Relaxed point defects in Cd3BeSe4 (P-43m)

Each is one defect in a periodic cell, named by the atoms that it adds and removes. Nearby atoms may have rearranged, and its site needn't be the most stable one. Unless it was free, the lattice is the bulk crystal's, which may come from another functional.

As in place of one Se atom (AsBe6Cd18Se23, charge +3), loosely relaxed in r2SCAN+rVV10:
48
Lattice="-5.8545 -5.8545 5.8545 -5.8545 5.8545 5.8545 -5.8545 0 -11.709" pbc="T T T"
Se -7.206 -1.043 -10.277
Se -7.429 1.431 -6.966
Cd -8.5 -2.589 -6.052
Be -5.934 0.25 -5.874
Be -11.746 -0.025 -5.781
Cd -8.993 3.071 -5.671
Se -4.457 1.349 -4.628
Se -12.998 -1.387 -4.517
Se -6.998 -1.203 -4.531
Se -10.455 1.28 -4.488
As -11.084 -5.461 -3.909
Cd -2.906 0.051 -2.96
Cd -11.808 2.833 -2.958
Cd -11.865 -3.072 -2.852
Cd -14.557 -0.051 -2.926
Cd -8.794 -0.039 -2.948
Se -10.576 5.02 -1.813
Se -10.449 -1.344 -1.407
Se -7.047 1.227 -1.449
Se -4.425 -1.269 -1.288
Se -13.071 1.313 -1.244
Be -11.635 0.01 -0.05
Cd -8.788 -2.789 -0.01
Be -5.815 -0.02 -0.011
Cd -8.473 2.653 0.122
Se -12.963 -1.304 1.243
Se -7.214 4.61 1.212
Se -7.14 -1.254 1.314
Se -10.365 1.341 1.253
Se -4.556 1.326 1.265
Cd -5.92 2.925 2.793
Cd -11.603 -2.931 2.854
Cd -5.883 -2.941 2.855
Cd -8.759 0.019 2.942
Cd -11.563 3.001 2.895
Cd -3.187 0.155 3.126
Cd -13.985 -0.209 3.268
Se -4.573 4.479 4.412
Se -7.132 -4.517 4.548
Se -10.39 -1.289 4.516
Se -4.654 -1.409 4.629
Se -7.099 1.324 4.552
Se -12.831 1.522 4.669
Be -6.028 5.582 5.504
Cd -8.921 2.722 5.687
Cd -8.798 -2.91 5.846
Be -11.616 0.033 5.86
Se -10.351 1.258 7.253

As in place of one Se atom (AsBe6Cd18Se23, charge +2, atomic moments summing to 0.6 μB), relaxed in r2SCAN+rVV10:
48
Lattice="-5.8545 -5.8545 5.8545 -5.8545 5.8545 5.8545 -5.8545 0 -11.709" pbc="T T T"
Se -7.184 1.288 -7.243
Se -10.433 -1.418 -7.058
Cd -8.676 -3.005 -5.87
Be -5.836 0.027 -5.905
Be -11.665 -0.005 -5.821
Cd -8.675 2.917 -5.772
As -10.329 -4.997 -4.994
Se -7.132 -1.314 -4.611
Se -10.365 1.338 -4.571
Se -4.577 1.332 -4.597
Se -13.012 -1.342 -4.547
Cd -8.692 0.043 -3
Cd -3.073 -0.036 -2.966
Cd -11.649 2.987 -2.984
Cd -14.548 0.086 -2.929
Cd -11.898 -2.642 -2.635
Se -10.365 4.642 -1.413
Se -4.606 -1.34 -1.312
Se -10.233 -1.246 -1.29
Se -12.87 1.321 -1.344
Se -7.151 1.325 -1.308
Se -16.136 -0.877 -0.858
Cd -8.782 2.986 -0.081
Cd -8.721 -2.961 0.034
Be -11.566 0.045 0
Be -5.881 -0.026 -0.004
Be -0.519 -0.007 0.034
Se -12.863 -1.307 1.283
Se -7.157 -1.312 1.348
Se -4.537 1.26 1.308
Se -10.318 1.368 1.312
Se -7.196 4.581 1.333
Se -1.516 -1.401 1.37
Cd -6.15 2.695 2.704
Cd -14.495 -0.004 2.862
Cd -8.765 0.007 2.947
Cd -11.713 2.923 2.891
Cd -5.893 -2.951 2.955
Cd -11.646 -2.943 2.971
Cd -3.06 -0.067 3.008
Se -7.358 -4.52 4.484
Se -12.991 1.311 4.537
Se -10.397 -1.271 4.556
Se -7.155 1.324 4.623
Cd -8.861 -2.901 5.872
Be -11.708 -0.013 5.859
Cd -8.93 2.853 5.852
Se -10.444 1.246 7.244

As in place of one Se atom (AsBe12Cd36Se47, charge -1), relaxed in r2SCAN+rVV10:
96
Lattice="5.8545 11.709 5.8545 5.8545 5.8545 -11.709 -5.8545 11.709 -5.8545" pbc="T T T"
As 1.263 18.841 -16.298
Cd 2.848 17.661 -14.712
Cd 0.008 14.662 -14.631
Se 1.31 16.257 -13.007
Cd 2.917 20.486 -11.755
Cd 2.956 8.785 -11.703
Be 5.838 11.704 -11.723
Cd 2.91 14.632 -11.721
Be -0.016 17.543 -11.708
Be 5.854 29.254 -11.701
Se 4.537 10.421 -10.396
Se 1.294 13.011 -10.416
Se -1.325 16.246 -10.388
Se 4.539 16.247 -10.402
Se 1.301 18.873 -10.414
Se 4.532 22.101 -10.408
Cd 5.928 8.708 -8.858
Cd 2.953 5.879 -8.779
Cd -2.925 11.732 -8.755
Cd 2.917 11.714 -8.797
Cd -0.011 14.621 -8.789
Cd 5.841 14.622 -8.789
Cd 2.919 17.572 -8.797
Cd 5.85 20.491 -8.785
Cd 2.927 23.428 -8.788
Se 1.318 10.392 -7.178
Se 7.128 10.396 -7.173
Se -1.289 13.019 -7.163
Se 4.536 13.013 -7.158
Se 7.153 16.244 -7.178
Se 1.31 16.254 -7.183
Se 4.545 18.867 -7.166
Se 1.306 22.107 -7.176
Se 7.165 22.101 -7.169
Se 4.547 24.724 -7.168
Se 4.545 7.165 -7.141
Cd 2.918 8.768 -5.864
Be -0.002 11.689 -5.867
Be 5.844 11.695 -5.855
Cd 2.914 14.631 -5.862
Cd 8.767 14.618 -5.862
Be -0.003 17.548 -5.863
Be 5.854 17.552 -5.858
Cd 2.927 20.493 -5.858
Be 5.847 23.403 -5.861
Cd -2.922 8.809 -5.848
Cd -3.007 14.561 -5.782
Se 1.291 7.157 -4.56
Se 1.294 13.019 -4.553
Se -1.321 16.249 -4.581
Se 10.368 16.228 -4.552
Se 1.308 18.865 -4.567
Se 7.162 18.869 -4.556
Se -1.3 10.403 -4.542
Se 4.525 10.4 -4.542
Se 7.143 13.012 -4.545
Se 4.533 16.252 -4.547
Se 4.533 22.11 -4.542
Cd 0.005 2.93 -2.899
Cd -2.934 5.867 -2.932
Cd 2.909 5.861 -2.935
Cd -0.014 8.778 -2.943
Cd 5.845 8.776 -2.939
Cd 2.91 11.718 -2.933
Cd -0.048 14.631 -2.937
Cd 5.851 14.639 -2.925
Cd -2.941 17.53 -2.94
Cd 2.919 17.574 -2.927
Cd -0.004 20.473 -2.94
Cd 5.853 20.486 -2.932
Se 1.309 4.567 -1.317
Se -1.317 7.173 -1.316
Se 4.549 7.159 -1.318
Se 1.306 10.392 -1.314
Se -1.315 12.987 -1.314
Se 4.542 13.012 -1.309
Se 1.299 16.247 -1.323
Se 7.166 16.256 -1.321
Se -1.321 18.852 -1.322
Se 4.541 18.869 -1.308
Se 1.302 22.084 -1.339
Cd 2.919 8.769 -0.012
Be -0.009 11.699 -0.007
Be 5.85 11.697 0
Cd 2.923 14.637 -0.005
Cd 8.777 14.632 -0.001
Be 5.847 17.549 -0.006
Be -0.004 17.556 -0.003
Se 1.299 7.158 1.3
Se 4.531 10.389 1.301
Se 1.295 13.017 1.295
Se 7.153 13.014 1.308
Se 4.539 16.246 1.311
Se 1.301 18.879 1.3
Cd 2.915 11.725 2.915
Se 4.528 13.006 4.529

As in place of one Se atom (AsBe12Cd36Se47, charge +1, atomic moments summing to 1.2 μB), relaxed in r2SCAN+rVV10:
96
Lattice="5.8545 11.709 5.8545 5.8545 5.8545 -11.709 -5.8545 11.709 -5.8545" pbc="T T T"
As 1.232 18.803 -16.329
Cd 2.929 11.719 -14.631
Se 1.315 16.286 -13.055
Se 4.559 13.007 -13.003
Be 0.008 11.713 -11.699
Cd 2.936 14.652 -11.72
Be 0.014 17.567 -11.705
Be 5.864 17.551 -11.698
Cd 2.945 20.502 -11.672
Be 5.863 23.415 -11.698
Se 4.575 10.357 -10.387
Se 1.32 13.027 -10.39
Se -1.305 16.256 -10.403
Se 4.539 16.258 -10.397
Se 1.31 18.876 -10.397
Se 4.556 22.122 -10.379
Se 7.167 24.731 -10.394
Cd -0.006 8.784 -8.78
Cd 2.939 11.71 -8.77
Cd 8.788 11.742 -8.772
Cd 0 14.648 -8.77
Cd 5.848 14.635 -8.781
Cd 2.931 17.578 -8.774
Cd 8.745 17.554 -8.814
Cd 0.004 20.491 -8.77
Cd 5.859 20.493 -8.767
Cd 2.93 23.434 -8.771
Cd 5.845 26.342 -8.791
Cd 5.922 8.796 -8.735
Se 4.564 7.158 -7.182
Se 1.304 10.403 -7.158
Se 4.553 13.01 -7.158
Se 1.317 16.249 -7.164
Se 7.156 16.253 -7.165
Se 4.553 18.872 -7.154
Se 10.359 18.868 -7.2
Se 1.316 22.111 -7.162
Se 7.172 22.121 -7.154
Se 4.56 24.737 -7.152
Se 7.192 10.419 -7.137
Se -1.33 13.014 -7.142
Cd 2.936 8.793 -5.853
Cd 2.937 14.637 -5.85
Cd 8.752 14.613 -5.868
Be 11.622 17.509 -5.935
Be 0.015 17.561 -5.858
Cd 2.937 20.499 -5.857
Cd 8.769 20.483 -5.86
Be 0.007 5.857 -5.843
Be 0.002 11.712 -5.84
Be 5.848 11.706 -5.837
Cd -2.883 14.65 -5.782
Be 5.852 17.556 -5.849
Se 10.372 16.241 -4.554
Se 1.321 18.87 -4.556
Se 1.317 7.17 -4.532
Se -1.347 10.43 -4.539
Se 4.543 10.394 -4.536
Se 1.311 13.022 -4.544
Se 7.152 13.014 -4.533
Se -1.284 16.274 -4.513
Se 4.545 16.256 -4.536
Se 7.154 18.878 -4.545
Se 4.549 22.121 -4.536
Cd -0.016 20.467 -2.955
Cd 2.938 5.854 -2.913
Cd -0.012 8.796 -2.917
Cd 2.932 11.723 -2.921
Cd -2.907 11.818 -2.907
Cd 0.037 14.647 -2.908
Cd 5.851 14.642 -2.916
Cd 2.935 17.58 -2.922
Cd 8.765 17.566 -2.938
Cd 2.912 23.421 -2.94
Se 1.321 4.502 -1.277
Se 4.55 7.155 -1.301
Se 1.309 10.403 -1.314
Se -1.281 13.037 -1.281
Se 4.552 13.017 -1.3
Se 1.328 16.269 -1.296
Se 7.169 16.266 -1.303
Se -1.296 18.876 -1.294
Se 4.555 18.882 -1.292
Se 1.296 22.097 -1.334
Be 0.013 5.84 0.015
Cd 2.927 8.781 -0.006
Be 5.857 11.701 0
Cd 2.94 14.639 0.006
Cd 8.78 14.638 -0.004
Cd 2.914 20.488 -0.009
Se 1.308 7.164 1.309
Se 4.541 10.399 1.305
Se 1.296 13.032 1.297
Se 7.161 13.024 1.301
Se 4.553 16.266 1.322
Cd 5.846 14.626 2.92

As in place of one Se atom (AsBe12Cd36Se47, atomic moments summing to 0.6 μB), loosely relaxed in r2SCAN+rVV10:
96
Lattice="5.8545 11.709 5.8545 5.8545 5.8545 -11.709 -5.8545 11.709 -5.8545" pbc="T T T"
As 1.254 18.759 -16.253
Cd 2.927 11.711 -14.634
Cd 0.01 14.64 -14.627
Se 1.338 16.266 -13.042
Se 4.557 24.721 -13.003
Be 5.836 11.702 -11.701
Cd 2.918 14.639 -11.715
Be 5.856 17.542 -11.705
Be 0.016 17.56 -11.735
Cd 2.931 20.468 -11.726
Be 5.863 23.402 -11.696
Se 4.494 10.438 -10.412
Se 1.275 13.037 -10.39
Se 7.162 13.005 -10.399
Se -1.307 16.249 -10.415
Se 4.542 16.242 -10.392
Se 1.303 18.864 -10.402
Se 4.541 22.098 -10.401
Cd 5.932 8.835 -8.893
Cd 2.934 5.865 -8.78
Cd 2.903 11.743 -8.77
Cd 8.777 11.719 -8.756
Cd 5.844 14.618 -8.777
Cd 2.921 17.559 -8.783
Cd -0.003 20.476 -8.774
Cd 5.845 20.483 -8.778
Cd 2.927 23.414 -8.785
Cd -0.049 14.628 -8.748
Se 4.603 7.185 -7.222
Se 1.314 10.389 -7.169
Se 7.157 10.398 -7.153
Se 1.309 16.237 -7.165
Se 7.162 16.24 -7.165
Se 10.377 18.838 -7.183
Se 4.546 18.859 -7.156
Se 1.319 22.097 -7.164
Se 7.158 22.104 -7.163
Se 4.55 24.714 -7.168
Se -1.364 13.008 -7.096
Se 4.543 13.008 -7.146
Se -1.295 18.85 -7.15
Cd -2.917 8.777 -5.851
Cd 2.954 8.763 -5.877
Cd 8.759 14.606 -5.854
Be 5.857 17.542 -5.851
Be 11.673 17.497 -5.882
Cd 2.944 20.492 -5.852
Cd 8.783 20.475 -5.867
Cd 2.936 26.332 -5.862
Be 0.022 5.829 -5.841
Be 0.006 11.669 -5.839
Be 5.845 11.686 -5.84
Cd 2.928 14.632 -5.843
Be 0.023 17.546 -5.847
Be 5.852 23.407 -5.85
Cd -2.942 14.658 -5.714
Se 1.334 18.859 -4.554
Se 1.358 7.126 -4.546
Se -1.261 10.342 -4.542
Se 4.536 10.384 -4.531
Se 1.308 13.008 -4.544
Se 7.146 13.002 -4.533
Se 4.546 16.248 -4.535
Se 10.371 16.222 -4.542
Se -1.275 16.267 -4.497
Se 7.159 18.865 -4.549
Se 4.546 22.11 -4.529
Cd -2.904 11.75 -3.023
Cd 2.947 5.815 -2.898
Cd 0.044 8.743 -2.92
Cd 2.926 11.711 -2.92
Cd 0.022 14.612 -2.888
Cd 5.857 14.633 -2.918
Cd 2.943 17.568 -2.914
Cd 0.002 20.457 -2.945
Cd 5.855 20.476 -2.922
Cd 2.917 23.413 -2.919
Se 1.308 4.509 -1.276
Se -1.309 7.162 -1.309
Se 1.322 10.387 -1.303
Se -1.306 12.982 -1.307
Se 4.558 13.008 -1.3
Se 7.18 16.249 -1.314
Se 1.333 16.254 -1.293
Se 4.567 18.856 -1.29
Se 1.308 22.071 -1.33
Cd 2.935 8.765 0.001
Be 5.862 11.686 0.002
Cd 2.947 14.629 0.015
Se 4.55 10.385 1.31
Se 1.299 13.018 1.3
Se 7.171 13.009 1.302
Se 4.564 16.245 1.329
Se 1.312 18.87 1.313
Cd 2.906 11.7 2.905
Cd 5.859 14.604 2.941

Tl in place of one Cd atom (Be6Cd17Se24Tl, charge +1), relaxed in r2SCAN+rVV10:
48
Lattice="-5.8545 -5.8545 5.8545 -5.8545 5.8545 5.8545 -5.8545 0 -11.709" pbc="T T T"
Se -7.165 -1.312 -10.394
Se -10.395 -1.317 -7.162
Se -7.21 1.301 -7.164
Cd -8.738 -2.9 -5.886
Be -11.68 0.011 -5.867
Be -5.808 0.005 -5.857
Cd -8.821 2.956 -5.834
Se -10.342 -4.558 -4.553
Se -7.133 -1.3 -4.567
Se -10.391 1.301 -4.536
Se -4.536 1.321 -4.547
Cd -8.727 0.021 -2.961
Tl -11.701 -2.927 -2.933
Cd -2.922 -0.006 -2.932
Cd -11.701 2.931 -2.931
Se -10.347 -1.3 -1.306
Se -4.538 -1.304 -1.318
Se -13.016 1.303 -1.325
Se -7.164 1.315 -1.313
Se -10.39 4.547 -1.321
Cd -8.732 -2.968 0.018
Be -11.733 0.011 0.007
Be -5.857 -0.004 -0.01
Be -0.043 0.003 -0.002
Cd -8.774 2.93 0.002
Se -13.015 -1.321 1.301
Se -7.164 -1.309 1.305
Se -10.386 1.293 1.29
Se -4.573 1.315 1.318
Se -7.163 4.548 1.311
Cd -11.697 -2.927 2.933
Cd -5.852 -2.927 2.913
Cd -8.776 -0.009 2.922
Cd -2.968 -0.029 2.885
Cd -11.672 2.931 2.907
Cd -5.879 2.929 2.938
Cd -14.582 -0.03 2.964
Se -7.163 -4.533 4.539
Se -10.391 -1.305 4.542
Se -12.979 1.317 4.529
Se -7.167 1.293 4.557
Se -4.57 4.558 4.56
Cd -8.825 -2.969 5.822
Cd -8.781 2.93 5.84
Be -11.698 -0.004 5.861
Se -7.21 -1.304 7.153
Se -10.387 1.315 7.16
Cd -8.824 0.021 8.809

Tl in place of one Cd atom (Be12Cd35Se48Tl, charge -1), relaxed in r2SCAN+rVV10:
96
Lattice="5.8545 11.709 5.8545 5.8545 5.8545 -11.709 -5.8545 11.709 -5.8545" pbc="T T T"
Se 1.249 18.916 -16.257
Cd 2.909 11.751 -14.64
Cd 0.008 14.637 -14.625
Cd 2.838 17.621 -14.643
Se 1.331 16.212 -12.986
Cd 2.937 8.844 -11.763
Cd 2.833 20.478 -11.793
Cd 2.961 14.591 -11.718
Be 0.01 17.345 -11.52
Se 4.415 10.787 -10.82
Se 4.489 22.091 -10.467
Se 1.29 13.027 -10.412
Se 4.557 16.254 -10.413
Se 1.336 18.821 -10.37
Se -1.29 16.075 -10.217
Cd 0.054 8.784 -8.769
Tl 5.161 8.787 -8.836
Cd -2.92 11.717 -8.795
Cd 2.978 11.72 -8.845
Cd 8.697 11.681 -8.82
Cd 5.884 14.642 -8.807
Cd 2.979 17.573 -8.759
Cd 0.028 20.48 -8.801
Cd 5.81 20.506 -8.839
Cd 2.934 23.429 -8.812
Cd 2.973 5.846 -8.717
Cd 0.068 14.535 -8.643
Se 1.378 10.41 -7.173
Se 7.095 10.374 -7.236
Se 4.581 13.017 -7.188
Se 7.185 16.262 -7.169
Se 1.325 22.114 -7.177
Se 7.108 22.126 -7.229
Se 4.526 24.729 -7.17
Se -1.349 12.998 -7.113
Se 1.361 16.257 -7.135
Se 4.591 18.883 -7.143
Se 4.479 6.812 -6.812
Cd 2.994 8.743 -5.873
Be -5.802 11.715 -5.855
Be 0.002 11.707 -5.878
Be 5.927 11.693 -5.887
Cd 2.99 14.632 -5.853
Cd 8.82 14.646 -5.864
Be 0.006 17.551 -5.864
Cd 2.943 20.499 -5.86
Be 5.849 23.419 -5.865
Cd 2.932 2.947 -5.84
Cd -2.999 14.659 -5.838
Be 5.91 17.575 -5.833
Se 1.291 7.187 -4.568
Se 4.583 10.405 -4.563
Se -1.37 10.48 -4.603
Se 1.32 13.031 -4.571
Se 7.175 13.042 -4.564
Se -1.326 16.262 -4.563
Se 1.31 18.879 -4.563
Se 4.576 16.277 -4.534
Se 10.42 16.264 -4.544
Se 7.239 18.887 -4.534
Se 4.565 22.102 -4.534
Cd 0.052 8.955 -3.073
Cd 2.946 5.889 -2.986
Cd 2.966 11.738 -2.97
Cd -0.024 14.627 -2.955
Cd 0.001 2.948 -2.933
Cd 5.862 14.627 -2.925
Cd 2.926 17.583 -2.934
Cd -0.018 20.479 -2.94
Se -1.281 7.36 -1.531
Se 1.327 4.6 -1.376
Se -1.344 18.848 -1.359
Se 4.565 7.167 -1.327
Se 1.346 10.45 -1.342
Se -1.325 13.013 -1.328
Se 4.553 13.019 -1.305
Se 7.137 16.236 -1.296
Se 1.297 16.25 -1.342
Se 4.55 18.883 -1.316
Se 1.305 22.1 -1.341
Be 0.002 6.052 -0.238
Cd 2.957 8.812 -0.041
Be -0.001 11.705 -0.025
Be 5.871 11.705 -0.002
Cd 2.918 14.643 -0.015
Be -0.032 17.552 -0.036
Be 5.844 17.559 0.009
Cd 2.914 20.487 -0.013
Se 1.32 7.216 1.229
Se 4.549 10.417 1.302
Se 1.299 13.023 1.29
Se 7.159 13.019 1.304
Se 4.515 16.262 1.31
Se 1.27 18.869 1.272
Cd 2.933 11.741 2.921
Se 4.558 13.029 4.541

Tl in place of one Cd atom (Be12Cd35Se48Tl, atomic moments summing to 0.7 μB), relaxed in r2SCAN+rVV10:
96
Lattice="5.8545 11.709 5.8545 5.8545 5.8545 -11.709 -5.8545 11.709 -5.8545" pbc="T T T"
Cd 2.923 11.723 -14.637
Cd -0.001 14.634 -14.635
Se 1.305 16.254 -13.016
Se 4.542 18.869 -13.013
Cd -2.926 14.63 -11.706
Cd 2.928 14.634 -11.712
Be -0.002 17.507 -11.658
Be 5.849 17.555 -11.706
Cd 2.935 20.482 -11.689
Se 4.465 10.504 -10.504
Se 1.307 13.021 -10.41
Se -1.314 16.216 -10.356
Se 4.536 16.254 -10.395
Se 1.3 18.866 -10.398
Se 7.152 18.872 -10.405
Se 4.548 22.116 -10.388
Cd 0.007 8.777 -8.78
Tl 5.859 8.773 -8.782
Cd -2.921 11.715 -8.791
Cd 2.923 11.738 -8.77
Cd 0.011 14.611 -8.761
Cd 5.853 14.634 -8.78
Cd 2.929 17.576 -8.774
Cd 5.851 20.487 -8.779
Cd 2.93 23.433 -8.778
Se 1.323 10.397 -7.167
Se -1.296 12.997 -7.163
Se 1.314 16.249 -7.167
Se 7.17 16.252 -7.167
Se 4.556 18.867 -7.155
Se 1.314 22.109 -7.166
Se 7.163 22.111 -7.175
Se 4.554 24.727 -7.155
Se 4.471 7.052 -7.05
Se 7.241 10.51 -7.056
Se 4.556 13.019 -7.148
Be 0.011 11.697 -5.855
Cd -2.913 14.641 -5.883
Cd 8.784 14.632 -5.855
Be -0.003 17.547 -5.862
Be 5.86 17.551 -5.85
Cd 2.931 20.489 -5.858
Cd 8.777 20.476 -5.878
Be 5.858 23.408 -5.854
Be 0 5.847 -5.841
Cd 2.923 8.788 -5.834
Be 5.86 11.751 -5.798
Cd 2.931 14.639 -5.849
Se -4.463 12.907 -4.664
Se -1.305 10.397 -4.559
Se 1.31 18.856 -4.568
Se 1.305 7.16 -4.537
Se 4.546 10.408 -4.535
Se 1.304 13.022 -4.548
Se 7.157 13.063 -4.502
Se -1.32 16.253 -4.546
Se 4.541 16.261 -4.536
Se 10.406 16.253 -4.548
Se 7.168 18.869 -4.549
Se 4.552 22.103 -4.544
Cd -0.004 20.464 -2.962
Cd 2.925 5.861 -2.925
Cd 0.011 8.804 -2.945
Cd 5.854 8.781 -2.924
Cd -2.917 11.696 -2.92
Cd 2.924 11.726 -2.924
Cd -0.011 14.636 -2.925
Cd 5.831 14.658 -2.89
Cd 8.772 17.549 -2.935
Cd 2.924 17.579 -2.922
Se 1.318 22.068 -1.36
Se 1.303 4.548 -1.314
Se -1.306 7.199 -1.342
Se 4.546 7.159 -1.306
Se 1.308 10.408 -1.312
Se 4.54 13.012 -1.293
Se 1.306 16.255 -1.315
Se 7.164 16.255 -1.291
Se -1.3 18.877 -1.307
Se 4.559 18.867 -1.305
Be 0.009 23.357 -0.05
Be -0.005 5.891 -0.046
Cd 2.924 8.784 -0.008
Be 5.854 11.697 0.003
Cd 2.921 14.639 0.003
Be 0.001 17.559 0.001
Cd 2.932 20.486 -0.01
Se 1.297 7.168 1.296
Se 4.536 10.399 1.308
Se 7.158 13.013 1.306
Se 4.537 16.254 1.318
Se 1.307 18.877 1.301
Cd 2.931 5.884 2.915
Cd 2.923 11.719 2.922
Cd 5.852 14.632 2.927
Se 4.557 13.004 4.545

Cu in place of one Cd atom (Be12Cd35CuSe48, charge -1), relaxed in r2SCAN+rVV10:
96
Lattice="5.8545 11.709 5.8545 5.8545 5.8545 -11.709 -5.8545 11.709 -5.8545" pbc="T T T"
Be 0.016 17.597 -17.515
Se 1.171 18.972 -16.152
Cd 2.866 17.644 -14.685
Cd 2.924 11.717 -14.621
Cd -0.001 14.652 -14.634
Se 4.554 12.995 -12.992
Se 1.321 16.261 -13.029
Se 4.527 18.87 -13.012
Se 4.531 24.702 -13.022
Be -0.012 17.594 -11.752
Cd 2.86 20.537 -11.789
Be 0.008 11.702 -11.702
Be 5.848 11.657 -11.662
Cd 2.92 14.631 -11.717
Be 5.844 17.561 -11.712
Be 5.848 23.408 -11.706
Cd 2.997 8.829 -11.632
Se 1.319 13.002 -10.387
Se -1.31 16.27 -10.414
Se 4.54 16.251 -10.394
Se 1.31 18.88 -10.417
Se 7.158 18.875 -10.403
Se 4.528 22.091 -10.418
Se 7.159 24.725 -10.399
Se 4.682 10.293 -10.289
Cd 0.025 8.784 -8.777
Cu 5.851 8.769 -8.783
Cd 2.995 11.646 -8.829
Cd -2.927 11.728 -8.764
Cd -0.009 14.634 -8.79
Cd 5.853 14.622 -8.781
Cd 2.918 17.584 -8.79
Cd 8.786 17.588 -8.768
Cd 5.853 20.504 -8.778
Cd 2.932 23.425 -8.794
Cd 2.993 5.94 -8.736
Cd 8.713 11.643 -8.731
Se 4.687 7.26 -7.264
Se 7.027 10.289 -7.276
Se 1.335 10.403 -7.167
Se 4.546 13.007 -7.164
Se 1.306 16.258 -7.165
Se 7.166 16.253 -7.166
Se 4.55 18.872 -7.158
Se 1.311 22.108 -7.172
Se 4.551 24.723 -7.162
Se -1.312 13.032 -7.141
Se 10.403 18.879 -7.146
Se 7.179 22.094 -7.142
Cd 2.93 2.939 -5.865
Be 0.009 5.846 -5.854
Cd 2.993 8.73 -5.933
Be 0.006 11.695 -5.86
Be 5.869 11.653 -5.9
Cd 2.93 14.63 -5.867
Cd 2.927 20.492 -5.851
Cd -2.923 8.792 -5.841
Cd -2.991 14.584 -5.781
Cd 8.792 14.635 -5.85
Be -0.013 17.552 -5.844
Be 5.867 17.564 -5.846
Se 1.317 7.179 -4.568
Se 4.536 10.393 -4.554
Se 7.164 12.994 -4.576
Se -1.318 10.417 -4.526
Se 1.302 13.023 -4.547
Se -1.337 16.256 -4.54
Se 4.543 16.256 -4.541
Se 10.39 16.262 -4.535
Se 1.296 18.881 -4.539
Se 7.181 18.877 -4.548
Se 4.54 22.111 -4.533
Cd 0.006 2.929 -2.905
Cd 2.92 5.862 -2.935
Cd -0.012 8.768 -2.927
Cd 5.85 8.778 -2.945
Cd 2.93 11.71 -2.938
Cd -0.03 14.632 -2.927
Cd 5.88 14.629 -2.942
Cd 2.928 17.578 -2.924
Cd -0.011 20.496 -2.896
Se 1.326 4.544 -1.304
Se 4.549 7.164 -1.309
Se 1.308 10.401 -1.315
Se 4.556 13.02 -1.312
Se 1.308 16.252 -1.315
Se 7.178 16.271 -1.332
Se 4.55 18.877 -1.301
Se 1.312 22.126 -1.289
Cd 2.922 8.777 0.006
Be 5.859 11.703 0.002
Cd 2.931 14.638 -0.002
Se 1.314 7.156 1.313
Se 4.543 10.403 1.318
Se 7.165 13.025 1.306
Se 4.546 16.255 1.318

Li in place of one Cd atom (Be6Cd17LiSe24, charge +1), relaxed in r2SCAN+rVV10:
48
Lattice="-5.8545 -5.8545 5.8545 -5.8545 5.8545 5.8545 -5.8545 0 -11.709" pbc="T T T"
Se -7.2 -1.321 -10.359
Cd -8.819 0.044 -8.729
Se -7.178 1.335 -7.166
Be -5.803 0.096 -5.919
Cd -8.867 2.81 -5.85
Cd -8.738 -2.675 -5.841
Se -6.928 -1.267 -4.603
Se -4.534 1.431 -4.597
Se -13.005 -1.333 -4.515
Se -10.46 1.253 -4.484
Se -10.053 -3.756 -3.782
Cd -8.637 -0.023 -3.091
Cd -2.996 0.043 -2.995
Li -12.209 -2.913 -2.891
Cd -11.687 2.921 -2.897
Cd -5.876 2.943 -2.911
Se -10.024 -2.057 -2.075
Se -10.383 4.597 -1.371
Se -4.52 -1.275 -1.296
Se -7.221 1.293 -1.334
Se -13.142 1.371 -1.273
Cd -8.808 2.961 -0.057
Cd -8.604 -3.028 -0.043
Be -5.875 0.006 -0.016
Be -12.142 0.373 0.367
Se -13.12 -1.319 1.298
Se -7.201 -1.291 1.292
Se -10.384 1.257 1.259
Se -4.557 1.289 1.301
Se -7.195 4.53 1.321
Cd -5.859 -2.93 2.881
Cd -11.617 2.935 2.944
Cd -5.884 2.885 2.891
Cd -8.813 -0.054 2.971
Cd -14.513 0.052 3.054
Se -7.182 -4.555 4.518
Se -4.626 -1.296 4.532
Se -7.2 1.317 4.537
Se -10.375 -1.389 4.578
Se -12.79 1.246 4.588
Se -4.559 4.514 4.554
Be -6.252 5.471 5.497
Cd -8.747 -2.95 5.928
Be -11.628 -0.08 5.912
Be -5.945 -0.013 5.872
Cd -8.823 2.896 5.868
Se -10.383 1.278 7.21
Cd -8.774 -0.056 8.76
